Relaxed structures: F-43m ZnSe(110) on Cmc21 ZrGeTe4(010)

2 cells of ZnSe(110) on 1 of ZrGeTe4(010), with [1-10] along [100]; the film is strained by +0.1% and −1.8% in the plane and +0.9% along its normal. The learned potential PET-MAD placed the film on the substrate, for up to three pairs of terminations. DFT then relaxed up to 6 Å on each side of the interface, with the rest of the substrate held and the rest of the film rigid, and the same atoms of each slab alone.

The interface (6 Ge, 20 Se, 24 Te, 20 Zn and 6 Zr atoms), relaxed in r2SCAN+rVV10:
76
Lattice="3.9951 0 0 0 11.0912 0 0 0 57.6" pbc="T T F"
Te 0.006 10.726 6.741
Te 0.002 2.08 7.979
Te 1.993 8.044 8.336
Zr 1.999 0.023 8.862
Te 1.996 4.697 9.981
Ge 3.994 7.691 10.097
Ge 1.997 2.131 10.781
Te 0.003 10.258 10.899
Zr 0 5.552 12.006
Te 0 2.52 12.525
Te 1.998 7.613 12.857
Te 1.998 5.219 14.19
Te 1.998 10.764 14.783
Te 1.998 2.068 16.116
Te 0 8.065 16.449
Zr 0 0.006 16.967
Te 0 4.695 18.1
Ge 1.998 7.665 18.199
Ge 0 2.119 18.902
Te 1.998 10.241 19.001
Zr 1.998 5.552 20.134
Te 1.998 2.52 20.652
Te 0 7.613 20.985
Te 0 5.219 22.318
Te 0 10.764 22.911
Te 0 2.068 24.244
Te 1.998 8.065 24.576
Zr 1.998 0.009 25.092
Te 2 4.696 26.215
Ge 0.001 7.673 26.321
Ge 1.998 2.123 27.019
Te 0 10.245 27.124
Zr 0.003 5.56 28.235
Te 0 2.509 28.77
Te 2.003 7.62 29.046
Te 2.001 5.274 30.459
Se 0.039 8.319 32.434
Se 0.05 2.738 32.483
Zn 2.036 7.061 32.855
Zn 2.047 1.604 33.11
Zn 0.044 9.496 34.529
Zn 0.049 4.023 34.563
Se 2.046 5.42 34.631
Se 2.043 10.916 34.668
Se 0.048 2.651 36.611
Zn 2.047 6.797 36.648
Se 0.049 8.191 36.616
Zn 2.046 1.25 36.659
Zn 0.049 4.01 38.644
Se 2.047 5.405 38.644
Zn 0.049 9.555 38.644
Se 2.047 10.95 38.644
Zn 2.047 1.237 40.657
Se 0.049 2.632 40.657
Zn 2.047 6.782 40.657
Se 0.049 8.178 40.657
Zn 0.049 4.01 42.67
Se 2.047 5.405 42.67
Zn 0.049 9.555 42.67
Se 2.047 10.95 42.67
Zn 2.047 1.237 44.683
Se 0.049 2.632 44.683
Zn 2.047 6.782 44.683
Se 0.049 8.178 44.683
Zn 0.051 4.022 46.667
Se 2.047 5.424 46.714
Zn 0.051 9.568 46.667
Se 2.047 10.969 46.714
Se 0.049 2.629 48.679
Se 0.049 8.174 48.679
Zn 2.048 1.224 48.786
Zn 2.048 6.769 48.786
Zn 0.046 4.423 50.249
Zn 0.046 9.968 50.249
Se 2.045 5.539 50.882
Se 2.045 11.085 50.882

The strained slab of F-43m ZnSe(110) alone (20 Se and 20 Zn atoms), relaxed in r2SCAN+rVV10:
40
Lattice="3.9951 0 0 0 11.0912 0 0 0 32" pbc="T T F"
Se 0.048 2.765 6.78
Se 0.047 8.311 6.782
Zn 2.044 1.654 7.415
Zn 2.044 7.2 7.417
Zn 0.053 3.998 8.875
Zn 0.053 9.545 8.877
Se 2.049 5.403 8.987
Se 2.05 10.95 8.986
Zn 2.051 1.253 10.997
Se 0.053 2.654 10.951
Zn 2.051 6.799 10.997
Se 0.053 8.198 10.951
Zn 0.052 4.011 12.982
Se 2.05 5.405 12.982
Zn 0.052 9.556 12.982
Se 2.05 10.951 12.982
Zn 2.05 1.238 14.995
Se 0.052 2.633 14.995
Zn 2.05 6.783 14.995
Se 0.052 8.178 14.995
Zn 0.052 4.011 17.008
Se 2.05 5.405 17.008
Zn 0.052 9.556 17.008
Se 2.05 10.951 17.008
Zn 2.05 1.238 19.021
Se 0.052 2.633 19.021
Zn 2.05 6.783 19.021
Se 0.052 8.178 19.021
Zn 0.054 4.023 21.006
Zn 0.054 9.569 21.006
Se 2.05 5.425 21.052
Se 2.05 10.97 21.052
Se 0.052 2.629 23.018
Se 0.052 8.175 23.018
Zn 2.051 1.224 23.124
Zn 2.051 6.77 23.124
Zn 0.049 4.424 24.588
Zn 0.049 9.969 24.588
Se 2.048 5.54 25.22
Se 2.048 11.086 25.22
